Relaxed structures: amorphous Zn46Si19In18Mg17 oxide

A learned potential made each cell by melting and quenching, and DFT then relaxed it at 0 K.

A cell of the glass, with its volume free (In8Mg7O55Si8Zn20), relaxed in r2SCAN+rVV10:
98
Lattice="10.7616 0 0 0 10.7616 0 0 0 10.7616" pbc="T T T"
O 0.866 7.981 0.129
In 4.789 5.299 0.156
O 2.877 6.379 0.251
O 5.148 0.791 0.364
O 8.877 3.39 0.424
Zn 0.945 1.367 0.53
In 6.794 10.179 0.499
O 1.413 3.466 0.759
O 6.281 3.686 0.788
O 8.506 6.844 1.165
Si 1.933 7.355 1.22
O 5.217 9.032 1.219
O 8.737 10.241 1.21
Mg 3.593 10.311 1.159
Mg 8.62 1.58 1.331
O 2.65 1.311 1.566
Zn 5.239 2.192 1.612
O 3.828 3.802 1.591
Zn 10.435 3.904 1.577
In 7.754 4.943 1.626
O 10.459 1.766 1.944
Si 2.504 2.928 1.888
O 5.71 5.977 1.872
O 2.662 8.623 1.976
O 1.325 6.289 2.329
Zn 5.416 7.74 2.543
O 7.125 1.525 2.611
Zn 9.676 6.838 2.833
O 9.53 4.852 2.972
Zn 9.139 9.708 3.046
Mg 5.03 4.548 3.059
O 10.536 8.467 3.069
O 1.942 3.107 3.414
O 6.978 4.02 3.559
Zn 1.49 8.922 3.614
O 4.927 2.513 3.665
In 0.402 1.575 3.847
Si 6.562 2.441 3.833
O 7.39 9.376 4.073
In 1.883 5.682 4.228
O 8.26 6.881 4.339
O 9.584 0.286 4.416
O 3.825 5.047 4.44
O 5.653 7.422 4.383
O 1.71 10.71 4.382
Mg 8.322 4.967 4.732
Si 7.142 7.938 4.832
O 2.104 7.638 5.06
Zn 7.717 0.159 5.17
Mg 3.265 3.208 5.203
O 6.989 1.941 5.318
O 10.53 2.388 5.663
Zn 5.147 5.846 5.654
O 1.461 4.414 5.8
Si 2.226 0.113 5.927
O 2.625 1.624 6.189
O 9.63 4.851 6.227
O 6.779 4.963 6.154
O 3.31 9.684 6.221
Zn 10.051 0.569 6.338
Si 0.082 3.807 6.447
Si 2.923 8.101 6.395
O 7.151 8.13 6.463
O 4.207 7.167 6.744
Zn 6.332 3.107 6.847
O 4.346 3.638 6.836
O 8.47 10.526 7.027
O 1.014 10.652 7.07
Zn 8.156 5.343 7.489
Zn 8.737 8.623 7.567
O 2.061 7.914 7.805
O 0.26 3.266 7.994
Mg 1.401 1.671 8.096
O 5.835 1.562 8.237
Zn 6.407 7.558 8.218
Zn 7.101 0.155 8.285
Si 3.784 3.6 8.35
O 7.983 3.57 8.305
Zn 3.384 6.532 8.45
O 8.271 6.905 8.579
O 2.701 4.789 8.662
O 3.063 2.238 8.914
O 9.953 8.969 9.073
In 1.318 9.332 9.162
Zn 4.32 0.805 9.294
Zn 9.638 3.813 9.344
O 5.043 3.985 9.32
O 6.411 9.347 9.277
O 5.058 6.851 9.427
O 0.557 0.564 9.674
In 6.816 2.767 9.776
O 3.249 9.93 9.89
O 7.933 0.959 10.089
O 10.543 5.343 10.075
Zn 4.664 8.604 10.07
Zn 9.525 10.567 10.113
Mg 1.611 4.959 10.234
In 9.636 7.163 10.242

A cell of the glass, with its volume free (In8Mg8O56Si8Zn20), relaxed in r2SCAN+rVV10:
100
Lattice="10.7353 0 0 0 10.7353 0 0 0 10.7353" pbc="T T T"
O 6.027 1.856 0.013
In 10.516 3.119 0.049
O 5.152 5.048 0.242
Zn 2.306 7.848 0.2
O 3.518 1.156 0.33
Si 5.019 0.545 0.372
O 8.91 1.816 0.583
Si 10.148 6.267 0.67
In 1.477 0.492 0.751
O 6.399 7.789 0.775
O 7.663 10.367 0.928
O 7.683 4.851 1.028
O 0.494 7.482 0.998
O 10.23 10.203 1.148
In 6.166 3.539 1.321
O 2.59 4.811 1.42
Zn 4.995 6.577 1.388
Si 8.968 0.461 1.465
O 0.813 2.266 1.681
O 3.449 7.645 1.746
O 5.167 10.539 1.843
O 9.879 5.583 2.106
In 6.797 9.106 2.366
O 1.892 9.98 2.441
Zn 2.161 3.299 2.535
Zn 3.718 9.413 2.476
Mg 7.98 6.15 2.643
Mg 0.141 8.775 2.71
O 8.532 8.125 2.826
In 2.453 6.192 2.981
O 8.785 0.737 3.059
O 5.97 6.387 3.103
O 5.396 3.372 3.152
Zn 1.958 0.529 3.842
O 3.164 2.093 3.813
Zn 10.655 5.631 3.905
O 0.991 7.383 3.982
O 5.426 8.818 3.989
O 1.647 4.534 4.078
Si 4.626 2.623 4.346
Si 5.295 7.165 4.353
O 10.179 9.674 4.402
Si 9.639 0.466 4.464
O 0.297 1.319 4.462
O 3.693 6.961 4.541
O 8.691 6.206 4.643
Zn 8.865 8.204 4.729
O 5.537 1.374 4.913
Zn 0.725 3.088 5.044
O 9.853 4.044 5.008
O 2.929 10.078 5.139
Mg 2.315 8.182 5.34
Mg 4.9 10.304 5.263
O 8.603 0.889 5.662
O 4.474 3.639 5.65
Si 8.777 4.989 5.72
O 6.085 6.746 5.688
Zn 7.102 2.159 5.816
O 7.406 4.085 5.926
Zn 2.096 0.579 6.433
O 8.326 8.808 6.424
O 1.533 2.483 6.737
Zn 5.778 5.047 6.658
In 2.874 4.03 6.947
O 5.762 9.726 6.875
Zn 6.715 7.953 6.992
Zn 7.477 10.641 7.112
O 9.183 5.446 7.236
O 0.395 10.64 7.266
O 4.108 5.725 7.404
O 2.932 8.163 7.406
O 1.599 5.745 7.475
Zn 9.764 9.281 7.523
O 6.889 1.814 7.861
O 3.133 0.194 8.023
Zn 0.07 1.648 8.014
Zn 8.232 3.823 8.021
Si 2.907 6.625 7.995
Mg 4.447 9.567 8.248
Mg 10.609 6.13 8.389
Zn 1.614 9.491 8.366
O 6.574 4.563 8.564
O 0.074 8.066 8.577
Zn 5.536 2.89 8.778
O 6.434 7.537 8.806
O 9.433 2.687 8.867
O 3.658 3.395 8.899
O 8.464 10.267 8.924
Zn 2.898 1.646 9.213
Mg 7.998 1.401 9.556
O 2.938 6.601 9.62
O 1.034 1.739 9.744
O 5.302 10.196 9.916
In 7.137 9.059 10.001
In 6.97 5.986 10.109
O 10.655 5.168 10.266
O 1.649 9.52 10.281
Zn 3.332 4.755 10.371
Mg 10.416 8.799 10.385
O 8.98 7.123 10.584

A cell of the glass, with its volume free (In8Mg7O57Si9Zn20), relaxed in r2SCAN+rVV10:
101
Lattice="10.6263 0 0 0 10.6263 0 0 0 10.6263" pbc="T T T"
In 5.261 3.281 0.085
O 4.083 5.015 0.169
Zn 6.3 8.436 0.333
Zn 2.113 3.707 0.436
O 10.216 0.877 0.537
O 3.436 2.283 0.55
O 7.378 10.009 0.507
In 0.974 7.247 0.775
O 6.48 1.873 1.022
Zn 9.207 9.851 0.997
O 9.351 3.389 1.163
O 6.617 4.668 1.237
O 1.492 5.314 1.346
Zn 7.96 6.139 1.28
Si 10.248 2.059 1.633
O 4.232 9.894 1.678
O 6.608 7.406 1.919
O 1.037 2.799 2.03
O 9.743 6.497 2.016
O 1.795 8.734 2.037
Zn 7.506 3.174 2.054
Zn 5.789 0.498 2.243
O 3.917 7.162 2.158
Zn 2.915 1.708 2.26
Mg 10.503 4.708 2.298
Si 3.417 8.674 2.415
Mg 5.542 5.836 2.543
Zn 2.672 5.787 2.77
O 9.32 9.303 2.875
O 9.867 1.377 3.061
Zn 7.426 8.643 3.058
Zn 0.578 10.006 3.292
O 4.487 1.544 3.424
O 4.128 4.655 3.429
O 1.868 0.782 3.605
Zn 10.093 7.501 3.684
O 7.403 2.351 3.801
O 6.667 10.287 3.787
Zn 8.412 0.546 3.978
O 7.137 5.369 3.983
Mg 0.731 2.403 4.133
O 10.041 3.98 4.051
O 1.344 6.436 4.12
O 3.553 8.893 4.079
Zn 5.74 2.316 4.681
Zn 8.236 3.83 4.71
In 3.545 0.243 4.761
O 0.469 8.813 4.846
O 2.074 3.75 4.909
Si 3.542 4.429 4.937
O 6.975 7.887 4.854
Si 7.513 6.395 5.192
O 9.173 6.547 5.308
In 0.347 5.145 5.438
In 2.428 7.742 5.492
O 4.612 3.49 5.83
O 3.602 5.865 5.754
O 0.235 1.825 5.942
In 6.566 9.654 5.898
O 8.551 10.432 5.994
O 5.232 0.705 6.074
O 2.195 10.412 6.29
O 7.972 3.076 6.496
O 6.804 5.836 6.543
In 10.072 9.01 6.628
Si 1.267 0.981 6.859
Zn 9.115 1.44 6.982
Mg 5.015 5.128 7.071
O 1.222 7.937 7.25
O 3.874 8.523 7.205
O 0.396 4.858 7.419
O 2.413 1.969 7.529
In 4.541 1.999 7.599
O 6.486 8.475 7.661
O 0.16 0.26 7.879
Si 7.54 3.394 8.046
O 9.156 7.783 8.049
Zn 1.708 3.662 8.077
Mg 7.453 6.567 8.202
Zn 2.321 9.232 8.233
O 5.901 3.584 8.272
O 3.358 4.678 8.315
Zn 1.01 6.398 8.341
Si 5.022 8.209 8.293
O 8.207 4.684 8.744
O 5.005 6.545 8.672
O 8.11 2.007 8.757
O 5.188 1.21 9.367
Si 3.681 5.802 9.457
Si 9.366 7.516 9.635
Zn 0.881 1.033 9.72
O 0.786 3.066 9.708
O 2.454 6.859 9.665
O 4.864 8.897 9.741
O 2.247 10.36 9.686
Mg 9.777 4.175 9.787
O 10.315 6.165 9.855
Mg 7.045 0.901 10.018
O 7.853 7.154 10.114
Zn 3.961 0.059 10.409
O 10.222 8.621 10.456

A cell of the glass, with its volume free (In8Mg8O57Si8Zn21), relaxed in r2SCAN+rVV10:
102
Lattice="10.7661 0 0 0 10.7661 0 0 0 10.7661" pbc="T T T"
O 2.852 4.913 0.092
O 4.476 1.223 0.282
Zn 7.861 1.641 0.403
Zn 1.096 3.814 0.537
Zn 6.155 5.526 0.476
O 9.642 1.017 0.809
O 10.135 8.303 0.774
O 6.465 3.001 0.992
O 4.6 6.774 1.033
O 1.97 7.219 1.049
Zn 2.581 9.109 0.959
Zn 10.511 10.115 1.074
Si 3.125 6.046 1.231
O 4.777 9.499 1.164
Si 5.127 0.331 1.472
Zn 8.556 7.299 1.47
O 1.567 10.625 1.489
O 6.742 0.382 1.683
O 9.959 6.058 2.099
O 0.688 3.168 2.283
O 6.744 5.171 2.322
Si 7.065 3.568 2.369
Zn 0.445 7.441 2.385
O 8.65 3.233 2.473
Mg 10.022 1.795 2.63
O 2.985 5.379 2.696
O 4.312 0.75 2.842
In 5.098 8.122 2.812
O 7.286 8.081 2.779
Zn 7.679 10.082 3.012
O 9.696 10.454 3.052
Mg 2.587 10.667 3.125
Zn 9.913 4.611 3.251
O 3.212 8.799 3.29
Zn 2.032 3.772 3.421
O 6.458 2.925 3.77
Zn 7.257 6.293 3.888
Zn 4.732 2.157 4.007
O 0.412 8.318 4.032
Si 10.632 9.832 4.234
Zn 4.012 5.457 4.401
O 5.437 6.77 4.436
O 3.54 3.542 4.638
O 1.261 10.652 4.575
O 9.815 2.296 4.739
O 0.655 4.431 4.814
O 8.486 5.129 4.774
O 6.919 10.333 4.775
Zn 8.014 3.224 4.988
Mg 2.273 8.489 5.02
O 2.918 6.703 5.563
O 9.788 10.009 5.608
Si 0.109 3.113 5.662
Zn 6.556 1.07 5.891
O 4.5 1.159 5.915
O 1.395 2.23 6.104
Mg 1.446 5.677 6.153
In 7.995 9.217 6.188
O 3.794 9.21 6.273
In 4.789 7.16 6.529
Mg 9.168 5.385 6.561
O 10.615 6.616 6.625
In 0.641 0.284 6.738
O 7.208 2.72 6.706
In 3.372 3.045 6.725
O 4.821 4.945 6.91
O 6.749 7.746 6.908
O 1.11 8.912 6.881
Si 3.983 10.689 6.884
O 10.133 3.699 6.999
O 7.483 0.018 7.473
O 2.59 0.371 7.601
O 2.137 4.606 7.631
Si 0.008 7.895 7.589
Zn 6.491 4.353 7.697
O 9.271 8.448 7.907
Mg 8.43 1.87 8.05
O 8.051 5.448 8.104
O 10.134 0.9 8.164
O 4.987 10.588 8.156
Mg 2.504 8.545 8.346
Zn 0.602 3.883 8.585
O 4.074 7.279 8.635
O 3.975 2.655 8.685
In 7.639 7.406 8.799
Si 6.496 10.585 8.754
In 3.763 5.11 8.907
O 0.883 7.547 8.911
O 6.765 1.186 9.545
O 6.606 9.159 9.55
O 5.677 4.602 9.618
In 2.883 1.016 9.693
O 8.764 2.886 9.707
Zn 10.356 1.629 9.923
O 1.344 2.438 9.872
Zn 8.776 4.758 9.903
O 2.987 9.633 9.874
Mg 5.454 2.66 10.076
O 10.748 4.967 10.117
Zn 4.732 8.59 10.071
O 7.826 6.434 10.634
Zn 0.258 6.826 10.567

A cell of the glass, with its volume free (In8Mg7O57Si9Zn20), relaxed in r2SCAN+rVV10:
101
Lattice="10.6924 0 0 0 10.6924 0 0 0 10.6924" pbc="T T T"
O 5.569 4.218 0.048
Zn 3.255 6.699 0.051
O 7.072 8.983 0.223
Zn 1.065 1.289 0.367
In 3.906 2.652 0.442
Zn 7.725 0.046 0.562
Zn 3.852 10.35 0.588
Zn 9.207 3.034 0.906
Zn 10.562 8.791 1.161
In 5.721 7.878 1.303
O 2.711 1.114 1.405
O 7.524 1.875 1.367
O 7.279 6.056 1.514
O 4.253 6.37 1.619
O 10.684 2.167 1.673
O 9.254 10.176 1.697
O 9.477 4.739 2.044
Mg 5.572 4.827 2.053
O 9.509 7.397 2.125
O 4.282 3.289 2.316
O 1.211 9.775 2.311
O 4.058 9.387 2.373
Si 8.627 6.072 2.476
Si 7.305 2.11 2.983
Zn 8.419 8.875 2.987
O 6.835 3.642 3.141
Si 2.593 9.474 3.131
In 10.376 0.512 3.204
O 6.542 8.441 3.213
In 0.086 3.652 3.273
In 2.893 2.216 3.416
O 1.999 4.361 3.414
O 6.291 1.066 3.734
O 8.774 1.889 3.7
In 3.077 6.081 3.657
Zn 5.477 10.019 3.664
O 5.079 5.71 3.915
O 2.275 8.066 3.921
O 8.209 6.157 4.038
O 2.897 0 4.199
O 0.957 1.885 4.268
O 9.658 9.491 4.432
Zn 5.569 3.966 4.591
Mg 6.492 6.879 4.638
Zn 0.541 8.468 5.024
O 4.21 2.647 5.121
O 10.044 3.888 5.161
Mg 9.268 5.583 5.515
Zn 8.81 2.4 5.681
O 5.159 10.136 5.694
Mg 6.224 1.256 5.798
O 0.066 6.727 5.754
O 2.613 6.099 5.865
O 6.949 3.199 5.989
O 7.048 8.263 5.982
Zn 8.64 9.515 6.115
Mg 0.763 2.897 6.175
O 6.026 5.63 6.286
In 2.929 10.339 6.256
O 8.029 0.664 6.398
O 1.046 9.582 6.54
Si 5.738 8.919 6.647
Si 3.847 2.592 6.727
Si 1.237 6.124 6.691
O 2.381 1.809 6.79
O 4.446 7.946 6.896
Si 6.955 4.511 6.967
Mg 4.216 5.952 6.958
O 8.436 5.083 7.174
O 5.008 1.656 7.344
O 10.004 2.427 7.447
O 3.674 4.038 7.368
O 0.919 4.649 7.374
O 1.308 7.093 8.05
O 9.122 9.267 8.099
O 6.092 9.426 8.163
In 9.171 0.742 8.277
O 3.23 10.31 8.325
O 6.277 4.126 8.408
Zn 9.718 4.179 8.372
Zn 0.452 9.282 8.383
Zn 2.064 1.124 8.668
Zn 4.068 8.62 8.718
Zn 5.635 0.543 8.795
Zn 2.365 4.378 8.832
O 4.237 5.896 9.055
Mg 7.538 8.408 9.106
O 0.379 0.425 9.427
O 9.871 6.079 9.419
O 7.535 0.999 9.486
Si 5.678 5.259 9.453
O 6.742 6.493 9.547
Si 0.633 6.738 9.544
O 2.307 2.711 9.796
O 8.581 3.776 10
Zn 6.897 2.709 10.161
O 1.702 5.714 10.231
O 0.621 8.231 10.189
O 5.041 1.027 10.539
Zn 8.3 5.672 10.471
O 4.034 8.514 10.572

A cell of the glass, with its volume free (In8Mg8O56Si8Zn20), relaxed in r2SCAN+rVV10:
100
Lattice="10.7965 0 0 0 10.7965 0 0 0 10.7965" pbc="T T T"
O 8.375 0.526 0.055
O 2.121 4.93 0.118
O 7.189 5.936 0.071
Si 7.397 1.837 0.164
Zn 4.215 7.924 0.219
O 8.253 3.174 0.428
O 10.426 5.129 0.394
O 6.073 9.047 0.483
O 3.06 2.151 0.77
Zn 2.367 0.171 0.898
O 4.703 6.166 1.049
O 0.474 10.189 1.002
O 6.103 1.587 1.13
In 10.569 8.173 1.078
Zn 8.541 5.018 1.332
Si 1.073 5.28 1.296
O 3.337 9.206 1.474
Zn 5.048 10.356 1.456
In 7.431 7.939 1.626
O 1.289 6.811 1.809
O 9.199 6.884 2.264
Zn 2.274 2.742 2.48
O 1.094 4.318 2.615
O 6.295 4.284 2.633
Zn 2.257 8.296 2.779
Mg 5.579 2.275 2.875
Mg 5.122 5.801 2.853
O 8.302 9.474 2.864
Zn 0.395 10.691 2.91
O 1.963 0.899 3.054
O 8.914 4.28 3.131
O 5.154 0.248 3.297
O 6.129 7.513 3.304
O 0.45 8.879 3.402
O 3.911 2.967 3.691
Si 7.45 4.003 3.745
Zn 6.782 10.103 3.728
Zn 9.495 8.211 3.79
Mg 10.499 5.007 3.993
O 7.175 2.422 4.061
Mg 3.396 0.145 4.181
O 4.07 5.999 4.472
O 2.955 9.031 4.558
Zn 7.237 7.06 4.835
Zn 4.503 7.976 4.759
Zn 2.31 5.62 4.885
O 0.75 6.617 4.901
O 7.181 5.012 5.026
Si 3.498 3.107 5.247
O 2.016 3.744 5.411
Mg 1.141 8.596 5.42
O 8.938 7.537 5.526
Zn 7.092 1.359 5.605
O 7.112 10.322 5.615
O 3.466 1.513 5.807
O 10.082 4.521 5.853
O 10.519 9.927 5.916
Mg 5.451 5.482 5.98
O 5.734 7.431 6.092
O 4.562 3.803 6.243
Zn 10.405 6.507 6.495
In 8.616 9.329 6.646
Mg 0.546 3.419 6.912
O 7.154 2.638 6.951
In 8.387 4.486 7.034
Si 2.938 1.332 7.376
O 1.358 1.644 7.375
O 1.24 7.901 7.427
Zn 0.11 0.152 7.452
O 6.58 5.249 7.719
O 3.315 10.599 7.67
Zn 5.9 7.62 7.975
In 5.587 3.445 8.138
Zn 8.265 1.694 8.23
O 9.588 3.122 8.226
O 7.766 8.209 8.219
O 1.589 4.3 8.293
O 9.647 5.99 8.254
O 8.96 10.744 8.257
O 3.722 2.269 8.493
O 5.575 9.601 8.574
Si 1.466 8.642 8.86
Si 4.083 9.992 8.984
O 0.831 10.113 9.039
In 0.694 5.787 9.269
O 3.092 8.696 9.288
O 6.619 1.864 9.479
O 5.055 6.776 9.471
Zn 8.391 6.835 9.459
In 7.457 9.725 9.705
In 2.112 3.06 9.9
O 0.817 7.677 10.014
Zn 9.852 3.315 10.147
O 5.158 4.096 10.128
O 4.05 0.14 10.299
Zn 10.353 0.312 10.344
O 0.417 2.039 10.474
Mg 4.74 2.026 10.517
Si 5.546 5.642 10.539
O 8.799 8.339 10.737
